Relaxed structures: P63/mmc Ti(0001) on Pna21 MgGeN2(100)

14 cells of Ti(0001) on 3 of MgGeN2(100), with [1-100] along [001]; the film is strained by +1.7% and −3.6% in the plane and +0.2% along its normal. The learned potential PET-MAD placed the film on the substrate, for up to three pairs of terminations. DFT then relaxed up to 6 Å on each side of the interface, with the rest of the substrate held and the rest of the film rigid, and the same atoms of each slab alone.

The interface (Ge42Mg42N84Ti70), relaxed in r2SCAN+rVV10:
238
Lattice="5.1618 0 0 0 19.7794 0 0 0 43.2" pbc="T T F"
N 0.492 5.69 7.204
N 0.492 12.284 7.204
N 0.492 18.877 7.204
Mg 2.482 5.778 7.299
Mg 2.482 12.371 7.299
Mg 2.482 18.964 7.299
N 0.689 2.592 7.498
N 0.689 9.185 7.498
N 0.689 15.778 7.498
Ge 2.422 2.523 7.726
Ge 2.422 9.116 7.726
Ge 2.422 15.709 7.726
Mg 5.158 0.777 8.143
N 3.291 4.041 8.06
Ge 0.016 4.23 8.088
Mg 5.158 7.371 8.143
N 3.291 10.634 8.06
Ge 0.016 10.823 8.088
Mg 5.158 13.964 8.143
N 3.291 17.227 8.06
Ge 0.016 17.416 8.088
N 3.08 0.938 8.291
N 3.08 7.531 8.291
N 3.08 14.124 8.291
N 0.474 4.229 9.957
N 0.474 10.822 9.957
N 0.474 17.415 9.957
Ge 2.527 0.809 10.131
Mg 2.58 4.145 10.085
Ge 2.527 7.402 10.131
Mg 2.58 10.738 10.085
Ge 2.527 13.995 10.131
Mg 2.58 17.331 10.085
N 0.685 0.702 10.166
N 0.685 7.295 10.166
N 0.685 13.888 10.166
N 3.282 5.895 10.84
N 3.282 12.488 10.84
N 3.282 19.081 10.84
Ge 5.144 5.75 10.897
Ge 5.144 12.343 10.897
Ge 5.144 18.936 10.897
N 3.063 2.346 11.038
Mg 5.161 2.481 10.951
N 3.063 8.939 11.038
Mg 5.161 9.074 10.951
N 3.063 15.532 11.038
Mg 5.161 15.667 10.951
N 0.488 5.648 12.693
N 0.488 12.241 12.693
N 0.488 18.834 12.693
Ge 2.541 2.467 12.838
Mg 2.58 5.781 12.776
Ge 2.541 9.06 12.838
Mg 2.58 12.374 12.776
Ge 2.541 15.653 12.838
Mg 2.58 18.967 12.776
N 0.681 2.589 12.913
N 0.681 9.183 12.913
N 0.681 15.776 12.913
N 3.262 4.004 13.573
Ge 5.122 4.126 13.648
N 3.262 10.597 13.573
Ge 5.122 10.72 13.648
N 3.262 17.19 13.573
Ge 5.122 17.313 13.648
Mg 0 0.812 13.71
Mg 0 7.405 13.71
Mg 0 13.999 13.71
N 3.069 0.945 13.793
N 3.069 7.539 13.793
N 3.069 14.132 13.793
N 0.488 4.242 15.439
N 0.488 10.835 15.439
N 0.488 17.428 15.439
Mg 2.58 4.109 15.522
Mg 2.58 10.702 15.522
Mg 2.58 17.295 15.522
Ge 2.541 0.83 15.584
Ge 2.541 7.423 15.584
Ge 2.541 14.016 15.584
N 0.681 0.707 15.659
N 0.681 7.3 15.659
N 0.681 13.893 15.659
N 3.262 5.886 16.318
N 3.262 12.479 16.318
N 3.262 19.072 16.318
Ge 5.122 5.763 16.394
Ge 5.122 12.356 16.394
Ge 5.122 18.95 16.394
N 3.069 2.351 16.538
Mg 0 2.484 16.456
N 3.069 8.944 16.538
Mg 0 9.077 16.456
N 3.069 15.537 16.538
Mg 0 15.671 16.456
N 0.488 5.648 18.184
N 0.488 12.241 18.184
N 0.488 18.834 18.184
Ge 2.541 2.467 18.329
Mg 2.58 5.781 18.267
Ge 2.541 9.06 18.329
Mg 2.58 12.374 18.267
Ge 2.541 15.653 18.329
Mg 2.58 18.967 18.267
N 0.681 2.589 18.404
N 0.681 9.183 18.404
N 0.681 15.776 18.404
N 3.262 4.004 19.064
Ge 5.122 4.126 19.139
N 3.262 10.597 19.064
Ge 5.122 10.72 19.139
N 3.262 17.19 19.064
Ge 5.122 17.313 19.139
Mg 0 0.812 19.201
Mg 0 7.405 19.201
Mg 0 13.999 19.201
N 3.069 0.945 19.284
N 3.069 7.539 19.284
N 3.069 14.132 19.284
N 0.495 4.236 20.919
N 0.499 10.837 20.904
N 0.491 17.44 20.909
Mg 2.587 4.108 21.023
Mg 2.585 10.714 21.008
Mg 2.585 17.324 21.026
Ge 2.538 0.844 21.111
Ge 2.553 7.431 21.08
N 0.692 13.905 21.132
Ge 2.548 14.022 21.069
N 0.674 0.729 21.168
N 0.694 7.306 21.151
N 3.277 5.883 21.814
Ge 5.136 12.355 21.837
N 3.28 12.49 21.808
Ge 5.138 5.76 21.869
Mg 0.015 9.102 21.945
Mg 0.009 15.686 21.93
Ge 5.123 18.939 21.868
N 3.259 19.105 21.895
Mg 0.008 2.522 21.987
N 3.087 8.965 22.015
N 3.083 15.555 22.003
N 3.075 2.361 22.136
N 0.539 5.623 23.628
N 0.557 12.221 23.577
N 0.511 18.781 23.62
Mg 2.615 5.763 23.779
Ge 2.575 9.063 23.816
Mg 2.605 12.36 23.775
Ge 2.561 15.618 23.793
Ge 2.515 2.483 23.938
N 0.73 9.218 23.887
N 0.718 15.736 23.866
Mg 2.543 18.94 23.911
N 0.666 2.586 23.967
Mg 5.042 0.716 24.518
Mg 0.021 13.93 24.536
Mg 0.06 7.411 24.587
N 3.335 10.591 24.576
N 3.33 17.121 24.583
N 3.125 7.537 24.723
Ge 0.104 10.8 24.717
N 3.321 3.992 24.793
Ge 0.112 4.222 24.837
N 3.088 14.129 24.762
Ge 0.097 17.294 24.753
N 2.982 1.028 25.103
Ti 3.661 2.53 26.601
Ti 3.172 7.857 26.627
Ti 3.192 10.839 26.554
Ti 3.218 13.803 26.64
Ti 3.269 16.896 26.579
Ti 3.268 5.081 26.711
Ti 1.261 1.18 26.871
Ti 0.783 15.35 26.945
Ti 3.504 19.589 26.884
Ti 0.741 9.4 26.964
Ti 0.685 12.285 27.053
Ti 0.803 18.218 27.138
Ti 0.733 6.477 27.247
Ti 0.944 3.774 27.326
Ti 4.613 1.165 29.037
Ti 4.278 9.533 29.087
Ti 4.17 12.339 29.122
Ti 4.288 15.21 29.078
Ti 2.019 2.317 29.226
Ti 4.266 3.932 29.184
Ti 4.213 6.708 29.211
Ti 1.694 8.167 29.24
Ti 1.692 10.923 29.165
Ti 1.652 13.807 29.174
Ti 1.752 16.585 29.166
Ti 4.266 18.017 29.18
Ti 1.836 5.311 29.293
Ti 1.798 19.46 29.292
Ti 0.782 1.054 31.501
Ti 3.363 2.467 31.501
Ti 0.782 3.88 31.501
Ti 3.363 5.293 31.501
Ti 0.782 6.706 31.501
Ti 3.363 8.118 31.501
Ti 0.782 9.531 31.501
Ti 3.363 10.944 31.501
Ti 0.782 12.357 31.501
Ti 3.363 13.77 31.501
Ti 0.782 15.182 31.501
Ti 3.363 16.595 31.501
Ti 0.782 18.008 31.501
Ti 3.363 19.421 31.501
Ti 4.364 1.051 33.86
Ti 1.783 2.464 33.86
Ti 4.364 3.876 33.86
Ti 1.783 5.289 33.86
Ti 4.364 6.702 33.86
Ti 1.783 8.115 33.86
Ti 4.364 9.528 33.86
Ti 1.783 10.94 33.86
Ti 4.364 12.353 33.86
Ti 1.783 13.766 33.86
Ti 4.364 15.179 33.86
Ti 1.783 16.592 33.86
Ti 4.364 18.005 33.86
Ti 1.783 19.417 33.86
Ti 0.819 1.047 36.045
Ti 3.4 2.46 36.045
Ti 0.819 3.873 36.045
Ti 3.4 5.286 36.045
Ti 0.819 6.699 36.045
Ti 3.4 8.111 36.045
Ti 0.819 9.524 36.045
Ti 3.4 10.937 36.045
Ti 0.819 12.35 36.045
Ti 3.4 13.763 36.045
Ti 0.819 15.175 36.045
Ti 3.4 16.588 36.045
Ti 0.819 18.001 36.045
Ti 3.4 19.414 36.045

The strained slab of P63/mmc Ti(0001) alone (Ti70), relaxed in r2SCAN+rVV10:
70
Lattice="5.1618 0 0 0 19.7794 0 0 0 22.4" pbc="T T F"
Ti 0.968 1.112 6.671
Ti 3.55 2.524 6.669
Ti 0.969 3.938 6.671
Ti 3.55 5.35 6.667
Ti 0.968 6.763 6.67
Ti 3.55 8.175 6.674
Ti 0.97 9.589 6.664
Ti 3.55 11.001 6.67
Ti 0.969 12.414 6.674
Ti 3.551 13.826 6.667
Ti 0.97 15.239 6.666
Ti 3.549 16.651 6.672
Ti 0.969 18.064 6.67
Ti 3.55 19.477 6.668
Ti 4.516 1.111 8.837
Ti 1.937 2.525 8.837
Ti 4.516 3.937 8.836
Ti 1.939 5.351 8.837
Ti 4.518 6.759 8.838
Ti 1.934 8.177 8.837
Ti 4.522 9.589 8.836
Ti 1.937 10.998 8.837
Ti 4.516 12.415 8.838
Ti 1.939 13.828 8.836
Ti 4.52 15.238 8.836
Ti 1.935 16.651 8.837
Ti 4.517 18.066 8.837
Ti 1.937 19.478 8.836
Ti 0.931 1.112 11.202
Ti 3.512 2.525 11.202
Ti 0.931 3.937 11.202
Ti 3.512 5.35 11.202
Ti 0.931 6.763 11.202
Ti 3.512 8.176 11.202
Ti 0.931 9.589 11.202
Ti 3.512 11.001 11.202
Ti 0.931 12.414 11.202
Ti 3.512 13.827 11.202
Ti 0.931 15.24 11.202
Ti 3.512 16.653 11.202
Ti 0.931 18.066 11.202
Ti 3.512 19.478 11.202
Ti 4.512 1.108 13.561
Ti 1.931 2.521 13.561
Ti 4.512 3.934 13.561
Ti 1.931 5.346 13.561
Ti 4.512 6.759 13.561
Ti 1.931 8.172 13.561
Ti 4.512 9.585 13.561
Ti 1.931 10.998 13.561
Ti 4.512 12.411 13.561
Ti 1.931 13.823 13.561
Ti 4.512 15.236 13.561
Ti 1.931 16.649 13.561
Ti 4.512 18.062 13.561
Ti 1.931 19.475 13.561
Ti 0.968 1.105 15.746
Ti 3.549 2.517 15.746
Ti 0.968 3.93 15.746
Ti 3.549 5.343 15.746
Ti 0.968 6.756 15.746
Ti 3.549 8.169 15.746
Ti 0.968 9.581 15.746
Ti 3.549 10.994 15.746
Ti 0.968 12.407 15.746
Ti 3.549 13.82 15.746
Ti 0.968 15.233 15.746
Ti 3.549 16.645 15.746
Ti 0.968 18.058 15.746
Ti 3.549 19.471 15.746
